Relaxed structures from a DFT study of these cases:
- atomic O on the Cu(110) surface; 1.8 O atoms/nm²
- subsurface interstitial O under the Cu(110) surface; 1.8 O atoms/nm²
- inward diffusion of O at the Cu(110) surface; 1.8 O atoms/nm²
- outward diffusion of O at the Cu(110) surface; 1.8 O atoms/nm²
- the transition state for diffusion of O into the Cu(110) surface; 1.8 O atoms/nm²

They can include metastable forms, forms that only their symmetry keeps from distorting, and reference structures, such as a clean host or a free molecule. Many lattices were held, and may come from another functional. Learned potentials proposed many of the starting structures, and made any amorphous part.

A slab (54 Cu and 1 O atoms), relaxed in rev-vdW-DF2 with the first 18 atoms held:
55
Lattice="7.6515 0 0 -2.5505 7.2139 0 0 0 23.7" pbc="T T F"
Cu 0 0 5.5
Cu 3.401 1.202 5.5
Cu -0.85 2.405 5.5
Cu 2.551 3.607 5.5
Cu -1.7 4.809 5.5
Cu 1.7 6.012 5.5
Cu 5.526 0.601 6.775
Cu 1.275 1.803 6.775
Cu 4.676 3.006 6.775
Cu 0.425 4.208 6.775
Cu 3.826 5.41 6.775
Cu -0.425 6.613 6.775
Cu 0 0 8.05
Cu 3.401 1.202 8.05
Cu -0.85 2.405 8.05
Cu 2.551 3.607 8.05
Cu -1.7 4.809 8.05
Cu 1.7 6.012 8.05
Cu 5.525 0.6 9.325
Cu 1.273 1.802 9.327
Cu 4.677 3.004 9.324
Cu 0.426 4.209 9.323
Cu 3.824 5.411 9.326
Cu -0.425 6.613 9.333
Cu 3.402 1.199 10.613
Cu -0.851 2.405 10.602
Cu 2.552 3.605 10.601
Cu -1.7 4.812 10.602
Cu 1.696 6.012 10.612
Cu -2.549 7.211 10.608
Cu 5.524 0.597 11.877
Cu 1.282 1.802 11.875
Cu 4.676 3.008 11.879
Cu 0.426 4.207 11.87
Cu 3.823 5.407 11.875
Cu -0.422 6.613 11.911
Cu -0.849 2.401 13.138
Cu 2.551 3.608 13.139
Cu 3.402 1.203 13.177
Cu -1.699 4.807 13.153
Cu 1.698 6.004 13.171
Cu -2.543 7.211 13.153
Cu 5.526 0.593 14.438
Cu 1.266 1.813 14.44
Cu 0.428 4.186 14.437
Cu 3.828 5.413 14.449
Cu 4.678 2.998 14.45
Cu -0.459 6.597 14.486
Cu 7.6 -0.001 15.637
Cu 6.787 2.397 15.609
Cu 2.584 3.612 15.601
Cu 5.922 4.776 15.641
Cu 3.429 1.287 15.71
Cu 1.777 5.947 15.709
O 0.244 6.844 16.337

A slab (54 Cu and 1 O atoms), relaxed in rev-vdW-DF2 with the first 18 atoms held:
55
Lattice="7.6515 0 0 -2.5505 7.2139 0 0 0 23.7" pbc="T T F"
Cu 0 0 5.5
Cu 3.401 1.202 5.5
Cu -0.85 2.405 5.5
Cu 2.551 3.607 5.5
Cu -1.7 4.809 5.5
Cu 1.7 6.012 5.5
Cu 5.526 0.601 6.775
Cu 1.275 1.803 6.775
Cu 4.676 3.006 6.775
Cu 0.425 4.208 6.775
Cu 3.826 5.41 6.775
Cu -0.425 6.613 6.775
Cu 0 0 8.05
Cu 3.401 1.202 8.05
Cu -0.85 2.405 8.05
Cu 2.551 3.607 8.05
Cu -1.7 4.809 8.05
Cu 1.7 6.012 8.05
Cu 5.527 0.602 9.329
Cu 1.275 1.804 9.327
Cu 4.675 3.005 9.329
Cu 0.423 4.208 9.335
Cu 3.826 5.41 9.329
Cu -0.423 6.613 9.335
Cu 3.409 1.204 10.62
Cu 6.793 2.403 10.62
Cu 2.557 3.609 10.62
Cu 5.948 4.808 10.621
Cu 1.703 6.013 10.621
Cu 5.095 7.212 10.619
Cu 5.529 0.602 11.901
Cu 1.275 1.804 11.855
Cu 4.673 3.004 11.901
Cu 0.433 4.207 11.885
Cu 3.826 5.41 11.899
Cu -0.433 6.614 11.885
Cu 3.458 1.21 13.198
Cu 6.745 2.397 13.198
Cu 2.621 3.642 13.212
Cu 5.899 4.787 13.176
Cu 1.753 6.034 13.176
Cu 5.03 7.179 13.211
Cu 1.275 1.803 14.233
Cu 0.418 4.243 14.369
Cu -0.418 6.578 14.369
Cu 5.52 0.631 14.634
Cu 4.682 2.976 14.633
Cu 3.826 5.41 14.639
Cu 0.174 0.06 15.731
Cu 3.214 1.129 15.732
Cu -0.663 2.478 15.731
Cu 2.376 3.548 15.732
Cu -1.639 4.827 15.652
Cu 1.64 5.995 15.652
O 1.278 1.805 16.262

A slab (54 Cu and 1 O atoms), relaxed in rev-vdW-DF2 with the first 18 atoms held:
55
Lattice="7.6515 0 0 -2.5505 7.2139 0 0 0 23.7" pbc="T T F"
Cu 0 0 5.5
Cu 3.401 1.202 5.5
Cu -0.85 2.405 5.5
Cu 2.551 3.607 5.5
Cu -1.7 4.809 5.5
Cu 1.7 6.012 5.5
Cu 5.526 0.601 6.775
Cu 1.275 1.803 6.775
Cu 4.676 3.006 6.775
Cu 0.425 4.208 6.775
Cu 3.826 5.41 6.775
Cu -0.425 6.613 6.775
Cu 0 0 8.05
Cu 3.401 1.202 8.05
Cu -0.85 2.405 8.05
Cu 2.551 3.607 8.05
Cu -1.7 4.809 8.05
Cu 1.7 6.012 8.05
Cu 5.536 0.605 9.331
Cu 1.271 1.802 9.347
Cu 4.685 2.989 9.308
Cu 0.434 4.198 9.337
Cu 3.813 5.424 9.315
Cu -0.426 6.624 9.33
Cu 5.861 4.78 10.513
Cu 7.639 0.008 10.64
Cu 3.42 1.227 10.598
Cu -0.845 2.393 10.643
Cu 2.598 3.593 10.593
Cu 1.704 6.026 10.602
Cu 5.492 0.597 11.922
Cu 1.276 1.803 11.941
Cu 4.635 2.97 11.901
Cu 0.677 4.109 11.917
Cu 3.745 5.41 11.893
Cu -0.327 6.822 11.912
O -0.943 5.048 12.232
Cu 4.956 7.19 13.247
Cu 3.463 1.244 13.285
Cu 6.67 2.348 13.263
Cu 2.668 3.639 13.329
Cu 1.766 6.041 13.279
Cu 5.446 4.647 13.56
Cu 1.218 1.786 14.427
Cu -0.519 6.6 14.448
Cu 0.355 4.17 14.463
Cu 5.451 0.578 14.742
Cu 4.561 2.93 14.929
Cu 3.669 5.401 14.926
Cu 0.036 0.024 15.733
Cu -0.798 2.414 15.744
Cu 3.169 1.105 15.773
Cu 2.295 3.512 15.809
Cu 1.438 5.944 15.763
Cu -1.597 4.85 15.866

A slab (54 Cu and 1 O atoms), relaxed in rev-vdW-DF2 with the first 18 atoms held:
55
Lattice="7.6515 0 0 -2.5505 7.2139 0 0 0 23.7" pbc="T T F"
Cu 0 0 5.5
Cu 3.401 1.202 5.5
Cu -0.85 2.405 5.5
Cu 2.551 3.607 5.5
Cu -1.7 4.809 5.5
Cu 1.7 6.012 5.5
Cu 5.526 0.601 6.775
Cu 1.275 1.803 6.775
Cu 4.676 3.006 6.775
Cu 0.425 4.208 6.775
Cu 3.826 5.41 6.775
Cu -0.425 6.613 6.775
Cu 0 0 8.05
Cu 3.401 1.202 8.05
Cu -0.85 2.405 8.05
Cu 2.551 3.607 8.05
Cu -1.7 4.809 8.05
Cu 1.7 6.012 8.05
Cu 5.525 0.602 9.331
Cu 1.275 1.803 9.328
Cu 4.677 3.005 9.331
Cu 0.423 4.207 9.322
Cu 3.826 5.41 9.323
Cu -0.423 6.613 9.322
Cu -0.001 0.002 10.601
Cu 3.402 1.202 10.614
Cu -0.851 2.405 10.614
Cu 2.552 3.605 10.601
Cu -1.7 4.807 10.603
Cu 1.7 6.014 10.604
Cu 5.525 0.601 11.898
Cu 1.275 1.803 11.883
Cu 4.678 3.006 11.897
Cu 0.43 4.21 11.877
Cu 3.826 5.41 11.867
Cu -0.43 6.611 11.877
Cu 2.571 3.608 13.143
Cu 5.943 4.804 13.147
Cu 1.709 6.017 13.148
Cu 5.081 7.213 13.143
Cu 3.408 1.207 13.165
Cu 6.795 2.4 13.166
Cu 1.276 1.803 14.448
Cu 0.417 4.191 14.419
Cu -0.417 6.631 14.42
Cu 5.542 0.564 14.499
Cu 4.659 3.044 14.497
Cu 3.825 5.41 14.473
Cu 2.47 3.618 15.624
Cu -1.643 4.864 15.621
Cu 1.642 5.957 15.621
Cu -2.474 7.203 15.623
Cu 3.331 1.174 15.688
Cu -0.774 2.438 15.69
O 5.106 1.805 16.102

A slab (54 Cu and 1 O atoms), relaxed in rev-vdW-DF2 with the first 18 atoms held:
55
Lattice="7.6515 0 0 -2.5505 7.2139 0 0 0 23.7" pbc="T T F"
Cu 0 0 5.5
Cu 3.401 1.202 5.5
Cu -0.85 2.405 5.5
Cu 2.551 3.607 5.5
Cu -1.7 4.809 5.5
Cu 1.7 6.012 5.5
Cu 5.526 0.601 6.775
Cu 1.275 1.803 6.775
Cu 4.676 3.006 6.775
Cu 0.425 4.208 6.775
Cu 3.826 5.41 6.775
Cu -0.425 6.613 6.775
Cu 0 0 8.05
Cu 3.401 1.202 8.05
Cu -0.85 2.405 8.05
Cu 2.551 3.607 8.05
Cu -1.7 4.809 8.05
Cu 1.7 6.012 8.05
Cu 5.526 0.603 9.327
Cu 1.276 1.806 9.319
Cu 4.683 3.01 9.329
Cu 0.425 4.209 9.332
Cu 3.82 5.407 9.33
Cu -0.426 6.61 9.316
Cu 3.411 1.214 10.596
Cu -0.852 2.41 10.614
Cu 2.554 3.612 10.616
Cu 5.947 4.807 10.619
Cu 1.704 6.009 10.611
Cu 5.091 7.21 10.596
Cu 1.251 1.863 11.823
Cu -0.396 6.559 11.806
Cu 5.523 0.608 11.875
Cu 4.696 3.035 11.9
Cu 0.426 4.21 11.924
Cu 3.803 5.392 11.898
Cu 3.537 1.268 13.169
Cu -0.828 2.428 13.213
Cu 2.519 3.607 13.212
Cu -1.667 4.821 13.216
Cu 1.681 6.001 13.215
Cu 4.957 7.169 13.16
O 1.709 0.573 13.356
Cu 5.529 0.602 14.488
Cu 4.685 3.023 14.472
Cu 3.826 5.397 14.473
Cu 0.429 4.214 14.605
Cu 1.25 1.875 14.842
Cu -0.393 6.549 14.897
Cu 6.704 2.385 15.725
Cu 2.648 3.648 15.724
Cu 5.857 4.764 15.731
Cu 1.812 6.03 15.734
Cu 3.527 1.253 15.766
Cu 4.983 7.171 15.768

A slab (54 Cu and 1 O atoms), relaxed in rev-vdW-DF2 with the first 18 atoms held:
55
Lattice="7.6515 0 0 -2.5505 7.2139 0 0 0 23.7" pbc="T T F"
Cu 0 0 5.5
Cu 3.401 1.202 5.5
Cu -0.85 2.405 5.5
Cu 2.551 3.607 5.5
Cu -1.7 4.809 5.5
Cu 1.7 6.012 5.5
Cu 5.526 0.601 6.775
Cu 1.275 1.803 6.775
Cu 4.676 3.006 6.775
Cu 0.425 4.208 6.775
Cu 3.826 5.41 6.775
Cu -0.425 6.613 6.775
Cu 0 0 8.05
Cu 3.401 1.202 8.05
Cu -0.85 2.405 8.05
Cu 2.551 3.607 8.05
Cu -1.7 4.809 8.05
Cu 1.7 6.012 8.05
Cu 5.528 0.6 9.326
Cu 1.275 1.802 9.323
Cu 4.675 3.006 9.324
Cu 0.427 4.21 9.328
Cu 3.827 5.412 9.326
Cu -0.426 6.611 9.333
Cu 0.006 -0.001 10.612
Cu 3.4 1.197 10.602
Cu -0.85 2.407 10.602
Cu 2.552 3.607 10.603
Cu -1.702 4.811 10.614
Cu 1.699 6.014 10.609
Cu 5.53 0.604 11.877
Cu 1.276 1.804 11.872
Cu 4.676 3 11.879
Cu 0.418 4.208 11.877
Cu 3.828 5.413 11.88
Cu -0.429 6.61 11.912
Cu 6.799 2.4 13.141
Cu 2.552 3.609 13.14
Cu 0.001 0.004 13.173
Cu 3.404 1.201 13.154
Cu 5.947 4.804 13.179
Cu 1.695 6.013 13.154
Cu 1.275 1.822 14.436
Cu 0.434 4.193 14.439
Cu 3.824 5.418 14.445
Cu 5.528 0.591 14.458
Cu 4.675 3.008 14.454
Cu -0.395 6.624 14.481
Cu 3.43 1.231 15.642
Cu 6.772 2.395 15.603
Cu 2.567 3.611 15.612
Cu 1.736 6.004 15.638
Cu 7.596 0.067 15.71
Cu 5.92 4.718 15.712
O -1.079 6.366 16.341

A slab (54 Cu and 1 O atoms), relaxed in rev-vdW-DF2 with the first 18 atoms held:
55
Lattice="7.6515 0 0 -2.5505 7.2139 0 0 0 23.7" pbc="T T F"
Cu 0 0 5.5
Cu 3.401 1.202 5.5
Cu -0.85 2.405 5.5
Cu 2.551 3.607 5.5
Cu -1.7 4.809 5.5
Cu 1.7 6.012 5.5
Cu 5.526 0.601 6.775
Cu 1.275 1.803 6.775
Cu 4.676 3.006 6.775
Cu 0.425 4.208 6.775
Cu 3.826 5.41 6.775
Cu -0.425 6.613 6.775
Cu 0 0 8.05
Cu 3.401 1.202 8.05
Cu -0.85 2.405 8.05
Cu 2.551 3.607 8.05
Cu -1.7 4.809 8.05
Cu 1.7 6.012 8.05
Cu 5.515 0.592 9.331
Cu 1.29 1.81 9.332
Cu 4.661 3.011 9.329
Cu 0.437 4.218 9.332
Cu 3.815 5.399 9.33
Cu -0.409 6.606 9.332
Cu 6.759 2.496 10.524
Cu -2.508 7.119 10.523
Cu 3.408 1.196 10.613
Cu 2.561 3.619 10.626
Cu -1.699 4.808 10.646
Cu 1.694 5.99 10.628
Cu 5.371 0.535 11.945
Cu 4.653 3.004 11.943
Cu 3.819 5.391 11.941
Cu -0.397 6.6 11.948
O -0.403 1.204 11.968
Cu 1.46 1.861 11.954
Cu 0.437 4.216 11.951
Cu 5.944 4.796 13.231
Cu 3.418 1.199 13.281
Cu 2.576 3.626 13.255
Cu 1.704 5.989 13.251
Cu 6.74 2.5 13.364
Cu 5.131 7.085 13.363
Cu 5.527 0.591 14.624
Cu 1.286 1.804 14.588
Cu 4.665 3.006 14.617
Cu 0.432 4.21 14.57
Cu 3.822 5.399 14.609
Cu -0.407 6.606 14.576
Cu 2.538 3.602 15.746
Cu -1.682 4.816 15.738
Cu 1.687 5.997 15.743
Cu 0.023 0.008 15.784
Cu 3.391 1.191 15.752
Cu -0.829 2.404 15.785

A slab (54 Cu and 1 O atoms), relaxed in rev-vdW-DF2 with the first 18 atoms held:
55
Lattice="7.6515 0 0 -2.5505 7.2139 0 0 0 23.7" pbc="T T F"
Cu 0 0 5.5
Cu 3.401 1.202 5.5
Cu -0.85 2.405 5.5
Cu 2.551 3.607 5.5
Cu -1.7 4.809 5.5
Cu 1.7 6.012 5.5
Cu 5.526 0.601 6.775
Cu 1.275 1.803 6.775
Cu 4.676 3.006 6.775
Cu 0.425 4.208 6.775
Cu 3.826 5.41 6.775
Cu -0.425 6.613 6.775
Cu 0 0 8.05
Cu 3.401 1.202 8.05
Cu -0.85 2.405 8.05
Cu 2.551 3.607 8.05
Cu -1.7 4.809 8.05
Cu 1.7 6.012 8.05
Cu 5.514 0.612 9.338
Cu 1.267 1.823 9.308
Cu 0.415 4.204 9.333
Cu 3.822 5.398 9.328
Cu -0.407 6.597 9.313
Cu 4.677 3.006 9.35
Cu 0.104 0.03 10.493
Cu 3.345 1.218 10.595
Cu 6.793 2.417 10.643
Cu 2.525 3.585 10.604
Cu -1.689 4.799 10.638
Cu 1.688 5.997 10.606
Cu 5.266 0.704 11.926
Cu 1.305 1.837 11.913
Cu 4.667 3.008 11.946
Cu 0.448 4.212 11.929
Cu 3.726 5.204 11.921
Cu -0.354 6.615 11.904
O 4.34 6.977 12.182
Cu -1.585 4.827 13.243
Cu 3.286 1.181 13.325
Cu -0.749 2.458 13.263
Cu 2.487 3.575 13.281
Cu 1.636 5.988 13.277
Cu 0.448 0.142 13.554
Cu 4.715 3.028 14.448
Cu 5.58 0.641 14.493
Cu 3.901 5.43 14.477
Cu 0.481 4.234 14.715
Cu 1.365 1.879 14.884
Cu -0.291 6.626 14.889
Cu 6.749 2.408 15.745
Cu 5.917 4.796 15.732
Cu 3.61 1.293 15.806
Cu 2.736 3.697 15.77
Cu 1.917 6.073 15.763
Cu 5.01 7.19 15.872
